Relaxed structures from a DFT study of a neutral Si atom on Ge's site in clean Ge(001)-2×1, strained by −3.0% in its plane

They can include metastable forms and reference structures, such as a clean host or a free molecule. Learned potentials proposed many of the starting structures, and made any amorphous part.

A slab (Ge111H16Si), relaxed in r2SCAN+rVV10 with the first 32 atoms held:
128
Lattice="10.975 0 0 0 10.975 0 0 0 32.5" pbc="T T F"
H 3.304 0.56 6
H 8.791 0.56 6
H 4.928 2.184 6
H 10.415 2.184 6
H 0.56 3.304 6
H 6.047 3.304 6
H 2.184 4.928 6
H 7.671 4.928 6
H 3.304 6.047 6
H 8.791 6.047 6
H 4.928 7.671 6
H 10.415 7.671 6
H 0.56 8.791 6
H 6.047 8.791 6
H 2.184 10.415 6
H 7.671 10.415 6
Ge 4.116 1.372 7.026
Ge 9.603 1.372 7.026
Ge 1.372 4.116 7.026
Ge 6.859 4.116 7.026
Ge 4.116 6.859 7.026
Ge 9.603 6.859 7.026
Ge 1.372 9.603 7.026
Ge 6.859 9.603 7.026
Ge 0 0 8.47
Ge 5.487 0 8.47
Ge 2.744 2.744 8.47
Ge 8.231 2.744 8.47
Ge 0 5.487 8.47
Ge 5.487 5.487 8.47
Ge 2.744 8.231 8.47
Ge 8.231 8.231 8.47
Ge 1.371 1.373 9.904
Ge 6.86 1.371 9.91
Ge 4.116 4.115 9.91
Ge 9.602 4.116 9.904
Ge 1.372 6.859 9.91
Ge 6.859 6.86 9.904
Ge 4.115 9.604 9.904
Ge 9.604 9.603 9.91
Ge 2.741 0 11.343
Ge 0 2.746 11.343
Ge 8.229 5.487 11.343
Ge 5.488 8.234 11.343
Ge 8.232 -0.001 11.354
Ge 5.488 2.743 11.355
Ge 2.745 5.487 11.354
Ge 0 8.23 11.355
Ge 4.11 1.366 12.79
Ge 9.609 1.377 12.79
Ge 1.368 4.112 12.792
Ge 6.863 4.12 12.793
Ge 4.122 6.865 12.789
Ge 9.598 6.854 12.79
Ge 1.376 9.607 12.793
Ge 6.855 9.599 12.792
Ge 0.003 0.005 14.235
Ge 2.733 2.731 14.235
Ge 8.244 2.754 14.235
Ge 5.49 5.493 14.236
Ge 10.97 5.485 14.235
Ge 2.757 8.241 14.235
Ge 8.22 8.218 14.235
Ge 5.482 10.972 14.234
Ge 1.372 1.362 15.7
Ge 6.858 1.382 15.656
Ge 4.105 4.118 15.657
Ge 9.613 4.115 15.699
Ge 6.86 6.85 15.701
Ge 1.371 6.869 15.657
Ge 4.126 9.602 15.699
Ge 9.592 9.604 15.656
Ge 8.217 0 17.092
Ge 5.487 2.758 17.092
Ge 2.729 5.488 17.095
Ge -0.001 8.245 17.091
Ge 0.005 2.738 17.153
Ge 8.239 5.482 17.154
Ge 5.493 8.225 17.155
Ge 2.751 10.969 17.153
Ge 9.581 1.342 18.558
Ge 4.144 1.395 18.558
Ge 1.394 4.127 18.577
Ge 6.848 4.091 18.575
Ge 4.093 6.832 18.561
Ge 9.634 6.882 18.56
Ge 1.359 9.58 18.572
Ge 6.882 9.616 18.576
Ge 5.498 0.018 20.012
Ge 8.184 2.674 20.018
Ge 2.809 2.788 20.019
Ge 0.009 5.502 20.015
Ge 5.474 5.476 20.01
Ge 2.693 8.166 20.018
Ge 8.3 8.279 20.017
Ge 10.96 10.964 20.009
Ge 1.349 1.437 21.365
Ge 9.532 4.134 21.363
Ge 6.841 6.927 21.36
Ge 4.044 9.628 21.359
Ge 4.165 4.12 21.547
Ge 9.654 9.611 21.55
Ge 6.854 1.321 21.555
Ge 1.365 6.811 21.555
Ge 2.673 0.03 22.804
Ge 10.946 2.816 22.802
Ge 8.157 5.515 22.803
Ge 5.455 8.305 22.786
Ge 5.514 2.719 23.027
Ge 2.779 5.465 23.025
Ge 0.024 8.206 23.031
Ge 8.265 10.951 23.031
Ge 4.021 1.34 24.373
Ge 9.643 1.47 24.378
Ge 1.512 3.924 24.431
Ge 9.507 6.819 24.371
Ge 4.188 6.93 24.37
Ge 6.987 9.404 24.42
Ge 1.576 9.459 24.439
Ge 7.028 3.997 24.455
Si 6.273 6.11 25.105
Ge 0.775 0.615 25.205
Ge 10.362 4.724 25.203
Ge 4.873 10.213 25.202
Ge 7.869 7.717 26.035
Ge 2.445 2.289 26.07
Ge 8.69 3.055 26.072
Ge 3.227 8.516 26.066

A slab (Ge111H16Si), relaxed in r2SCAN+rVV10 with the first 32 atoms held:
128
Lattice="10.975 0 0 0 10.975 0 0 0 32.5" pbc="T T F"
H 3.304 0.56 6
H 8.791 0.56 6
H 4.928 2.184 6
H 10.415 2.184 6
H 0.56 3.304 6
H 6.047 3.304 6
H 2.184 4.928 6
H 7.671 4.928 6
H 3.304 6.047 6
H 8.791 6.047 6
H 4.928 7.671 6
H 10.415 7.671 6
H 0.56 8.791 6
H 6.047 8.791 6
H 2.184 10.415 6
H 7.671 10.415 6
Ge 4.116 1.372 7.026
Ge 9.603 1.372 7.026
Ge 1.372 4.116 7.026
Ge 6.859 4.116 7.026
Ge 4.116 6.859 7.026
Ge 9.603 6.859 7.026
Ge 1.372 9.603 7.026
Ge 6.859 9.603 7.026
Ge 0 0 8.47
Ge 5.487 0 8.47
Ge 2.744 2.744 8.47
Ge 8.231 2.744 8.47
Ge 0 5.487 8.47
Ge 5.487 5.487 8.47
Ge 2.744 8.231 8.47
Ge 8.231 8.231 8.47
Ge 1.372 1.372 9.904
Ge 6.86 1.372 9.91
Ge 4.116 4.115 9.91
Ge 9.603 4.116 9.903
Ge 1.372 6.859 9.91
Ge 6.859 6.859 9.904
Ge 4.115 9.604 9.903
Ge 9.603 9.603 9.91
Ge 2.744 0.001 11.342
Ge -0.001 2.744 11.342
Ge 8.232 5.488 11.342
Ge 5.486 8.231 11.342
Ge 8.231 0 11.355
Ge 5.488 2.744 11.355
Ge 2.744 5.487 11.355
Ge 0 8.231 11.355
Ge 4.111 1.367 12.791
Ge 9.608 1.376 12.792
Ge 1.366 4.111 12.79
Ge 6.865 4.121 12.79
Ge 4.12 6.864 12.792
Ge 9.599 6.854 12.791
Ge 1.377 9.608 12.791
Ge 6.853 9.598 12.79
Ge 0.012 0.012 14.235
Ge 2.739 2.739 14.233
Ge 8.235 2.748 14.235
Ge 5.501 5.501 14.234
Ge 10.964 5.475 14.236
Ge 2.747 8.236 14.235
Ge 8.225 8.226 14.232
Ge 5.476 10.963 14.236
Ge 1.378 1.375 15.7
Ge 6.854 1.369 15.656
Ge 4.119 4.122 15.651
Ge 9.6 4.109 15.701
Ge 1.366 6.858 15.656
Ge 6.866 6.863 15.702
Ge 4.112 9.597 15.701
Ge 9.604 9.607 15.652
Ge 8.232 0.001 17.089
Ge 5.482 2.747 17.088
Ge 2.748 5.493 17.087
Ge 10.967 8.231 17.09
Ge 0.003 2.741 17.154
Ge 8.234 5.485 17.155
Ge 5.49 8.231 17.155
Ge 2.744 10.972 17.154
Ge 9.587 1.342 18.567
Ge 4.141 1.392 18.565
Ge 1.4 4.141 18.559
Ge 6.834 4.092 18.564
Ge 4.099 6.834 18.57
Ge 9.628 6.877 18.572
Ge 1.343 9.58 18.562
Ge 6.884 9.628 18.567
Ge 5.547 0.058 20.016
Ge 8.213 2.72 19.999
Ge 2.761 2.762 20.003
Ge 5.439 5.433 20.021
Ge 0.066 5.54 20.015
Ge 2.72 8.214 20.001
Ge 8.246 8.248 20.011
Ge 10.924 10.916 20.023
Ge 9.612 4.14 21.339
Ge 4.112 9.641 21.343
Ge 1.342 1.372 21.36
Ge 6.826 6.857 21.37
Ge 4.098 4.083 21.549
Ge 6.895 1.392 21.556
Ge 1.406 6.88 21.556
Ge 9.584 9.568 21.557
Ge 2.739 0.026 22.783
Ge 10.95 2.757 22.782
Ge 8.24 5.5 22.774
Ge 5.451 8.257 22.78
Ge 5.494 2.738 23.031
Ge 2.753 5.473 23.031
Ge 0.008 8.22 23.038
Ge 8.237 10.963 23.036
Ge 4.194 1.205 24.412
Ge 9.769 1.301 24.406
Ge 1.239 4.132 24.391
Ge 6.85 4.25 24.382
Ge 9.68 6.68 24.413
Ge 4.286 6.785 24.405
Ge 6.715 9.623 24.396
Ge 1.366 9.732 24.386
Ge 2.078 2.024 25.209
Ge 8.95 3.411 25.231
Ge 7.543 7.492 25.173
Ge 3.468 8.894 25.231
Si 5.929 5.872 25.923
Ge 0.409 0.35 26.062
Ge 10.632 5.083 26.079
Ge 5.139 10.577 26.081

A slab (Ge111H16Si), relaxed in r2SCAN+rVV10 with the first 32 atoms held:
128
Lattice="10.975 0 0 0 10.975 0 0 0 32.5" pbc="T T F"
H 3.304 0.56 6
H 8.791 0.56 6
H 4.928 2.184 6
H 10.415 2.184 6
H 0.56 3.304 6
H 6.047 3.304 6
H 2.184 4.928 6
H 7.671 4.928 6
H 3.304 6.047 6
H 8.791 6.047 6
H 4.928 7.671 6
H 10.415 7.671 6
H 0.56 8.791 6
H 6.047 8.791 6
H 2.184 10.415 6
H 7.671 10.415 6
Ge 4.116 1.372 7.026
Ge 9.603 1.372 7.026
Ge 1.372 4.116 7.026
Ge 6.859 4.116 7.026
Ge 4.116 6.859 7.026
Ge 9.603 6.859 7.026
Ge 1.372 9.603 7.026
Ge 6.859 9.603 7.026
Ge 0 0 8.47
Ge 5.487 0 8.47
Ge 2.744 2.744 8.47
Ge 8.231 2.744 8.47
Ge 0 5.487 8.47
Ge 5.487 5.487 8.47
Ge 2.744 8.231 8.47
Ge 8.231 8.231 8.47
Ge 1.372 1.372 9.904
Ge 6.859 1.372 9.91
Ge 4.116 4.116 9.91
Ge 9.603 4.116 9.904
Ge 1.372 6.859 9.91
Ge 6.859 6.86 9.904
Ge 4.115 9.603 9.904
Ge 9.603 9.603 9.91
Ge 2.743 0 11.343
Ge 0 2.744 11.342
Ge 8.23 5.487 11.342
Ge 5.488 8.232 11.342
Ge 8.231 0 11.354
Ge 5.488 2.744 11.355
Ge 2.744 5.487 11.355
Ge 0 8.231 11.354
Ge 4.111 1.367 12.79
Ge 9.608 1.377 12.79
Ge 1.367 4.11 12.791
Ge 6.864 4.12 12.792
Ge 4.121 6.865 12.791
Ge 9.598 6.854 12.79
Ge 1.376 9.608 12.792
Ge 6.855 9.598 12.791
Ge 0.004 0.005 14.234
Ge 2.733 2.732 14.235
Ge 8.244 2.755 14.235
Ge 5.491 5.493 14.235
Ge 10.97 5.483 14.233
Ge 2.756 8.243 14.235
Ge 8.22 8.218 14.234
Ge 5.483 10.971 14.233
Ge 1.369 1.365 15.7
Ge 6.862 1.377 15.655
Ge 4.11 4.113 15.656
Ge 9.61 4.119 15.701
Ge 1.374 6.864 15.654
Ge 6.856 6.854 15.701
Ge 4.122 9.607 15.7
Ge 9.597 9.6 15.654
Ge 8.227 -0.001 17.09
Ge 5.487 2.747 17.091
Ge 2.739 5.488 17.09
Ge 0 8.235 17.089
Ge 0.004 2.743 17.154
Ge 8.232 5.484 17.153
Ge 5.49 8.231 17.154
Ge 2.746 10.973 17.153
Ge 9.58 1.348 18.561
Ge 4.139 1.395 18.565
Ge 1.4 4.133 18.571
Ge 6.841 4.09 18.57
Ge 4.091 6.837 18.562
Ge 9.626 6.883 18.561
Ge 1.355 9.576 18.567
Ge 6.884 9.624 18.57
Ge 5.504 0.02 20.01
Ge 8.18 2.681 20.016
Ge 2.806 2.796 20.022
Ge 0.017 5.506 20.003
Ge 5.465 5.47 20.004
Ge 2.693 8.174 20.018
Ge 8.288 8.282 20.015
Ge 10.959 10.957 20.001
Ge 1.377 1.399 21.355
Ge 9.576 4.107 21.351
Ge 6.862 6.889 21.353
Ge 4.086 9.598 21.361
Ge 1.352 6.826 21.549
Ge 9.636 9.622 21.545
Ge 6.837 1.344 21.556
Ge 4.154 4.134 21.559
Ge 2.731 0.019 22.787
Ge 10.965 2.758 22.782
Ge 8.206 5.488 22.777
Ge 5.476 8.245 22.788
Ge 5.526 2.763 23.048
Ge 2.745 5.476 23.029
Ge 0.01 8.227 23.023
Ge 8.236 10.959 23.024
Ge 3.999 1.403 24.39
Ge 9.563 1.508 24.385
Ge 1.435 3.944 24.408
Si 7.041 4.079 24.356
Ge 9.472 6.879 24.382
Ge 4.091 6.981 24.396
Ge 6.934 9.429 24.408
Ge 1.532 9.544 24.403
Ge 0.7 0.679 25.214
Ge 10.289 4.767 25.2
Ge 6.204 6.125 25.184
Ge 4.825 10.262 25.206
Ge 8.572 3.126 26.009
Ge 2.39 2.339 26.064
Ge 7.866 7.801 26.058
Ge 3.147 8.593 26.061

A slab (Ge111H16Si), relaxed in r2SCAN+rVV10 with the first 32 atoms held:
128
Lattice="10.975 0 0 0 10.975 0 0 0 32.5" pbc="T T F"
H 3.304 0.56 6
H 8.791 0.56 6
H 4.928 2.184 6
H 10.415 2.184 6
H 0.56 3.304 6
H 6.047 3.304 6
H 2.184 4.928 6
H 7.671 4.928 6
H 3.304 6.047 6
H 8.791 6.047 6
H 4.928 7.671 6
H 10.415 7.671 6
H 0.56 8.791 6
H 6.047 8.791 6
H 2.184 10.415 6
H 7.671 10.415 6
Ge 4.116 1.372 7.026
Ge 9.603 1.372 7.026
Ge 1.372 4.116 7.026
Ge 6.859 4.116 7.026
Ge 4.116 6.859 7.026
Ge 9.603 6.859 7.026
Ge 1.372 9.603 7.026
Ge 6.859 9.603 7.026
Ge 0 0 8.47
Ge 5.487 0 8.47
Ge 2.744 2.744 8.47
Ge 8.231 2.744 8.47
Ge 0 5.487 8.47
Ge 5.487 5.487 8.47
Ge 2.744 8.231 8.47
Ge 8.231 8.231 8.47
Ge 1.371 1.372 9.904
Ge 6.86 1.372 9.91
Ge 4.116 4.115 9.91
Ge 9.603 4.116 9.904
Ge 1.372 6.859 9.91
Ge 6.859 6.86 9.904
Ge 4.115 9.604 9.904
Ge 9.603 9.603 9.91
Ge 2.744 0.001 11.343
Ge 10.973 2.743 11.342
Ge 8.232 5.489 11.342
Ge 5.486 8.231 11.342
Ge 8.231 -0.001 11.354
Ge 5.488 2.744 11.355
Ge 2.744 5.487 11.354
Ge 0.001 8.231 11.354
Ge 4.112 1.368 12.792
Ge 9.607 1.376 12.792
Ge 1.367 4.11 12.79
Ge 6.865 4.121 12.791
Ge 4.12 6.863 12.792
Ge 9.599 6.854 12.791
Ge 1.378 9.608 12.79
Ge 6.854 9.598 12.79
Ge 0.013 0.011 14.235
Ge 2.739 2.74 14.233
Ge 8.236 2.749 14.234
Ge 5.5 5.499 14.235
Ge 10.964 5.475 14.235
Ge 2.748 8.236 14.234
Ge 8.226 8.227 14.233
Ge 5.477 10.963 14.235
Ge 1.381 1.373 15.699
Ge 6.853 1.371 15.656
Ge 4.116 4.122 15.656
Ge 9.603 4.107 15.7
Ge 1.365 6.858 15.655
Ge 6.868 6.861 15.7
Ge 4.115 9.595 15.699
Ge 9.603 9.609 15.654
Ge 8.234 0.009 17.09
Ge 5.477 2.742 17.091
Ge 2.746 5.497 17.09
Ge 10.965 8.23 17.089
Ge 0.008 2.741 17.154
Ge 8.233 5.48 17.152
Ge 5.494 8.231 17.154
Ge 2.747 10.97 17.152
Ge 9.592 1.346 18.57
Ge 4.139 1.384 18.573
Ge 1.403 4.139 18.563
Ge 6.835 4.087 18.561
Ge 4.103 6.836 18.57
Ge 9.627 6.871 18.568
Ge 1.347 9.575 18.558
Ge 6.887 9.631 18.563
Ge 5.549 0.052 20.023
Ge 8.213 2.723 20.004
Ge 2.761 2.76 20.011
Ge 5.437 5.425 20.017
Ge 0.062 5.535 20.014
Ge 2.726 8.217 20.003
Ge 8.248 8.249 20.003
Ge 10.93 10.913 20.018
Ge 1.323 1.383 21.363
Ge 9.591 4.162 21.351
Ge 6.808 6.874 21.353
Ge 4.1 9.654 21.358
Ge 1.414 6.87 21.545
Ge 9.594 9.559 21.547
Ge 6.901 1.388 21.558
Ge 4.111 4.071 21.555
Ge 2.736 0.062 22.797
Ge 10.915 2.759 22.789
Ge 8.207 5.535 22.78
Ge 5.428 8.246 22.786
Ge 5.539 2.758 23.047
Ge 2.753 5.461 23.022
Ge 0.028 8.217 23.023
Ge 8.244 10.944 23.026
Si 6.907 4.25 24.328
Ge 4.247 1.201 24.426
Ge 9.774 1.257 24.423
Ge 1.255 4.091 24.375
Ge 4.302 6.73 24.413
Ge 9.72 6.671 24.41
Ge 6.744 9.57 24.375
Ge 1.401 9.714 24.378
Ge 2.114 1.993 25.202
Ge 8.946 3.386 25.172
Ge 7.595 7.461 25.194
Ge 3.502 8.855 25.212
Ge 5.951 5.75 26.012
Ge 0.44 0.324 26.063
Ge 10.632 5.032 26.055
Ge 5.173 10.532 26.066

A slab (Ge111H16Si), relaxed in r2SCAN+rVV10 with the first 32 atoms held:
128
Lattice="10.975 0 0 0 10.975 0 0 0 32.5" pbc="T T F"
H 3.304 0.56 6
H 8.791 0.56 6
H 4.928 2.184 6
H 10.415 2.184 6
H 0.56 3.304 6
H 6.047 3.304 6
H 2.184 4.928 6
H 7.671 4.928 6
H 3.304 6.047 6
H 8.791 6.047 6
H 4.928 7.671 6
H 10.415 7.671 6
H 0.56 8.791 6
H 6.047 8.791 6
H 2.184 10.415 6
H 7.671 10.415 6
Ge 4.116 1.372 7.026
Ge 9.603 1.372 7.026
Ge 1.372 4.116 7.026
Ge 6.859 4.116 7.026
Ge 4.116 6.859 7.026
Ge 9.603 6.859 7.026
Ge 1.372 9.603 7.026
Ge 6.859 9.603 7.026
Ge 0 0 8.47
Ge 5.487 0 8.47
Ge 2.744 2.744 8.47
Ge 8.231 2.744 8.47
Ge 0 5.487 8.47
Ge 5.487 5.487 8.47
Ge 2.744 8.231 8.47
Ge 8.231 8.231 8.47
Ge 1.372 1.372 9.904
Ge 6.859 1.372 9.91
Ge 4.116 4.116 9.91
Ge 9.603 4.116 9.904
Ge 1.372 6.859 9.91
Ge 6.859 6.86 9.904
Ge 4.115 9.603 9.904
Ge 9.603 9.603 9.91
Ge 2.743 0 11.342
Ge 0 2.744 11.343
Ge 8.231 5.487 11.342
Ge 5.488 8.232 11.343
Ge 8.231 0 11.355
Ge 5.487 2.744 11.356
Ge 2.744 5.487 11.355
Ge 0 8.231 11.355
Ge 4.11 1.366 12.791
Ge 9.608 1.378 12.791
Ge 1.368 4.11 12.792
Ge 6.865 4.121 12.792
Ge 4.12 6.865 12.791
Ge 9.597 6.854 12.79
Ge 1.377 9.608 12.791
Ge 6.855 9.598 12.792
Ge 0.004 0.005 14.233
Ge 2.732 2.731 14.235
Ge 8.243 2.756 14.236
Ge 5.492 5.493 14.234
Ge 10.97 5.483 14.233
Ge 2.755 8.244 14.235
Ge 8.22 8.218 14.235
Ge 5.482 10.97 14.234
Ge 1.367 1.366 15.702
Ge 6.86 1.378 15.654
Ge 4.112 4.112 15.654
Ge 9.61 4.119 15.702
Ge 1.373 6.865 15.654
Ge 6.855 6.855 15.702
Ge 4.122 9.605 15.702
Ge 9.599 9.6 15.654
Ge 8.227 0 17.086
Ge 5.488 2.748 17.093
Ge 2.741 5.487 17.085
Ge 0 8.235 17.091
Ge 2.746 -0.001 17.153
Ge 0.001 2.742 17.156
Ge 8.232 5.486 17.154
Ge 5.488 8.23 17.157
Ge 9.574 1.347 18.563
Ge 4.137 1.397 18.567
Ge 1.401 4.135 18.566
Ge 6.843 4.091 18.571
Ge 4.09 6.831 18.564
Ge 9.624 6.885 18.564
Ge 1.355 9.578 18.568
Ge 6.885 9.626 18.568
Ge 5.508 0.024 20.009
Ge 8.177 2.682 20.022
Ge 2.804 2.8 20.022
Ge 0.02 5.506 20
Ge 5.466 5.465 20.008
Ge 2.694 8.172 20.015
Ge 8.285 8.286 20.016
Ge 10.955 10.957 20
Ge 1.373 1.402 21.351
Ge 9.581 4.106 21.35
Ge 6.861 6.89 21.353
Ge 4.093 9.594 21.352
Ge 1.354 6.826 21.547
Ge 9.632 9.626 21.547
Ge 6.821 1.359 21.568
Ge 4.166 4.117 21.568
Ge 2.73 0.012 22.767
Ge 10.969 2.762 22.79
Ge 8.209 5.487 22.766
Ge 5.48 8.249 22.793
Si 5.494 2.736 23.005
Ge 2.754 5.479 23.027
Ge 0.005 8.223 23.022
Ge 8.236 10.971 23.028
Ge 4.019 1.406 24.34
Ge 9.567 1.515 24.398
Ge 1.455 3.949 24.412
Ge 6.982 4.037 24.354
Ge 9.474 6.859 24.376
Ge 4.07 7.007 24.399
Ge 6.95 9.428 24.414
Ge 1.526 9.558 24.391
Ge 0.711 0.694 25.205
Ge 10.305 4.755 25.207
Ge 6.175 6.148 25.19
Ge 4.837 10.273 25.188
Ge 2.429 2.333 26.042
Ge 8.588 3.115 26.042
Ge 7.875 7.79 26.058
Ge 3.139 8.628 26.058

A slab (Ge111H16Si), relaxed in r2SCAN+rVV10 with the first 32 atoms held:
128
Lattice="10.975 0 0 0 10.975 0 0 0 32.5" pbc="T T F"
H 3.304 0.56 6
H 8.791 0.56 6
H 4.928 2.184 6
H 10.415 2.184 6
H 0.56 3.304 6
H 6.047 3.304 6
H 2.184 4.928 6
H 7.671 4.928 6
H 3.304 6.047 6
H 8.791 6.047 6
H 4.928 7.671 6
H 10.415 7.671 6
H 0.56 8.791 6
H 6.047 8.791 6
H 2.184 10.415 6
H 7.671 10.415 6
Ge 4.116 1.372 7.026
Ge 9.603 1.372 7.026
Ge 1.372 4.116 7.026
Ge 6.859 4.116 7.026
Ge 4.116 6.859 7.026
Ge 9.603 6.859 7.026
Ge 1.372 9.603 7.026
Ge 6.859 9.603 7.026
Ge 0 0 8.47
Ge 5.487 0 8.47
Ge 2.744 2.744 8.47
Ge 8.231 2.744 8.47
Ge 0 5.487 8.47
Ge 5.487 5.487 8.47
Ge 2.744 8.231 8.47
Ge 8.231 8.231 8.47
Ge 1.371 1.372 9.904
Ge 6.859 1.372 9.91
Ge 4.116 4.115 9.91
Ge 9.603 4.116 9.904
Ge 1.372 6.859 9.91
Ge 6.859 6.86 9.904
Ge 4.116 9.603 9.904
Ge 9.603 9.603 9.91
Ge 2.744 0.001 11.342
Ge -0.001 2.744 11.343
Ge 8.231 5.488 11.342
Ge 5.486 8.231 11.343
Ge 8.231 0 11.355
Ge 5.488 2.744 11.356
Ge 2.744 5.487 11.355
Ge 0 8.231 11.355
Ge 4.11 1.366 12.792
Ge 9.608 1.376 12.792
Ge 1.366 4.111 12.79
Ge 6.865 4.122 12.791
Ge 4.121 6.863 12.792
Ge 9.598 6.854 12.792
Ge 1.377 9.609 12.79
Ge 6.853 9.598 12.791
Ge 0.013 0.011 14.235
Ge 2.738 2.739 14.234
Ge 8.236 2.749 14.234
Ge 5.5 5.499 14.236
Ge 10.963 5.475 14.235
Ge 2.748 8.237 14.233
Ge 8.226 8.227 14.233
Ge 5.475 10.962 14.236
Ge 1.377 1.375 15.702
Ge 6.852 1.372 15.654
Ge 4.118 4.12 15.654
Ge 9.602 4.108 15.702
Ge 1.365 6.859 15.654
Ge 6.866 6.863 15.702
Ge 4.113 9.595 15.702
Ge 9.605 9.608 15.654
Ge 8.231 0.007 17.087
Ge 5.481 2.743 17.092
Ge 2.744 5.493 17.086
Ge 10.968 8.231 17.091
Ge 0.003 2.742 17.158
Ge 8.232 5.484 17.153
Ge 5.49 8.229 17.157
Ge 2.746 10.973 17.153
Ge 9.582 1.347 18.57
Ge 4.14 1.387 18.572
Ge 1.402 4.141 18.563
Ge 6.835 4.092 18.565
Ge 4.098 6.83 18.569
Ge 9.628 6.874 18.569
Ge 1.346 9.58 18.562
Ge 6.885 9.632 18.562
Ge 5.55 0.054 20.022
Ge 8.207 2.724 20.009
Ge 2.766 2.765 20.009
Ge 5.433 5.425 20.022
Ge 0.061 5.536 20.016
Ge 2.725 8.212 20.001
Ge 8.248 8.251 20.001
Ge 10.923 10.918 20.016
Ge 1.333 1.377 21.354
Ge 9.604 4.147 21.353
Ge 6.821 6.864 21.352
Ge 4.117 9.634 21.351
Ge 1.409 6.874 21.547
Ge 9.584 9.57 21.547
Ge 6.877 1.406 21.568
Ge 4.118 4.061 21.568
Ge 2.74 0.036 22.77
Ge 10.943 2.755 22.793
Ge 8.214 5.514 22.771
Ge 5.455 8.242 22.789
Si 5.502 2.733 23.006
Ge 2.756 5.471 23.026
Ge 0.014 8.222 23.024
Ge 8.24 10.964 23.027
Ge 6.838 4.204 24.337
Ge 4.216 1.238 24.362
Ge 9.785 1.267 24.418
Ge 1.235 4.141 24.391
Ge 9.67 6.694 24.4
Ge 4.29 6.763 24.416
Ge 6.73 9.619 24.391
Ge 1.386 9.725 24.373
Ge 2.101 2.039 25.189
Ge 8.946 3.382 25.187
Ge 7.554 7.502 25.203
Ge 3.49 8.891 25.204
Ge 5.91 5.791 26.042
Ge 5.137 10.6 26.042
Ge 0.454 0.345 26.058
Ge 10.597 5.072 26.058

A slab (Ge111H16Si), relaxed in r2SCAN+rVV10 with the first 32 atoms held:
128
Lattice="10.975 0 0 0 10.975 0 0 0 32.5" pbc="T T F"
H 3.304 0.56 6
H 8.791 0.56 6
H 4.928 2.184 6
H 10.415 2.184 6
H 0.56 3.304 6
H 6.047 3.304 6
H 2.184 4.928 6
H 7.671 4.928 6
H 3.304 6.047 6
H 8.791 6.047 6
H 4.928 7.671 6
H 10.415 7.671 6
H 0.56 8.791 6
H 6.047 8.791 6
H 2.184 10.415 6
H 7.671 10.415 6
Ge 4.116 1.372 7.026
Ge 9.603 1.372 7.026
Ge 1.372 4.116 7.026
Ge 6.859 4.116 7.026
Ge 4.116 6.859 7.026
Ge 9.603 6.859 7.026
Ge 1.372 9.603 7.026
Ge 6.859 9.603 7.026
Ge 0 0 8.47
Ge 5.487 0 8.47
Ge 2.744 2.744 8.47
Ge 8.231 2.744 8.47
Ge 0 5.487 8.47
Ge 5.487 5.487 8.47
Ge 2.744 8.231 8.47
Ge 8.231 8.231 8.47
Ge 1.372 1.372 9.904
Ge 6.859 1.371 9.91
Ge 4.116 4.116 9.91
Ge 9.603 4.116 9.904
Ge 1.372 6.859 9.91
Ge 6.859 6.859 9.904
Ge 4.116 9.603 9.904
Ge 9.603 9.603 9.91
Ge 2.743 0 11.342
Ge 0 2.745 11.343
Ge 8.231 5.487 11.343
Ge 5.488 8.231 11.343
Ge 8.231 0 11.355
Ge 5.487 2.743 11.353
Ge 2.744 5.487 11.355
Ge 0 8.231 11.353
Ge 4.111 1.367 12.79
Ge 9.607 1.378 12.792
Ge 1.368 4.111 12.792
Ge 6.863 4.119 12.791
Ge 4.12 6.864 12.792
Ge 9.599 6.855 12.79
Ge 1.376 9.607 12.79
Ge 6.856 9.597 12.792
Ge 0.004 0.005 14.233
Ge 2.734 2.731 14.234
Ge 8.24 2.755 14.236
Ge 5.492 5.491 14.233
Ge 10.971 5.485 14.233
Ge 2.754 8.243 14.235
Ge 8.223 8.219 14.235
Ge 5.483 10.971 14.233
Ge 1.37 1.365 15.698
Ge 6.86 1.375 15.657
Ge 4.112 4.111 15.656
Ge 9.607 4.121 15.697
Ge 1.374 6.866 15.657
Ge 6.858 6.851 15.698
Ge 4.121 9.607 15.698
Ge 9.6 9.602 15.657
Ge 8.228 -0.001 17.092
Ge 0 2.743 17.145
Ge 5.487 2.745 17.095
Ge 2.741 5.487 17.088
Ge 0.002 8.237 17.095
Ge 5.49 8.229 17.146
Ge 8.233 5.486 17.154
Ge 2.746 10.974 17.154
Ge 4.135 1.394 18.57
Ge 9.58 1.353 18.56
Ge 1.393 4.135 18.56
Ge 6.844 4.088 18.57
Ge 4.097 6.835 18.557
Ge 9.624 6.886 18.567
Ge 1.358 9.58 18.574
Ge 6.883 9.616 18.565
Ge 5.508 0.012 20.004
Ge 8.189 2.689 20.021
Ge 2.79 2.8 20.015
Ge 0.019 5.505 20.001
Ge 5.471 5.471 20.002
Ge 2.703 8.17 20.014
Ge 8.278 8.279 20.022
Ge 10.955 10.964 20.003
Ge 1.369 1.409 21.363
Ge 9.564 4.133 21.367
Ge 6.881 6.86 21.371
Ge 4.099 9.585 21.362
Ge 6.842 1.338 21.544
Ge 4.142 4.137 21.541
Ge 1.356 6.829 21.542
Ge 9.631 9.628 21.543
Si 8.218 5.491 22.746
Ge 2.728 0.005 22.77
Ge 10.957 2.775 22.802
Ge 5.494 8.235 22.803
Ge 5.493 2.739 23.008
Ge 2.752 5.483 23.029
Ge 0.005 8.225 23.008
Ge 8.239 10.97 23.032
Ge 7.017 4.116 24.314
Ge 9.469 6.82 24.3
Ge 4.009 1.364 24.372
Ge 9.541 1.534 24.41
Ge 1.481 3.935 24.427
Ge 4.048 7.02 24.417
Ge 6.963 9.419 24.423
Ge 1.503 9.569 24.389
Ge 0.683 0.703 25.212
Ge 10.321 4.737 25.186
Ge 6.177 6.204 25.189
Ge 4.841 10.237 25.215
Ge 8.568 3.156 26.039
Ge 7.931 7.782 26.037
Ge 2.421 2.308 26.064
Ge 3.104 8.63 26.068
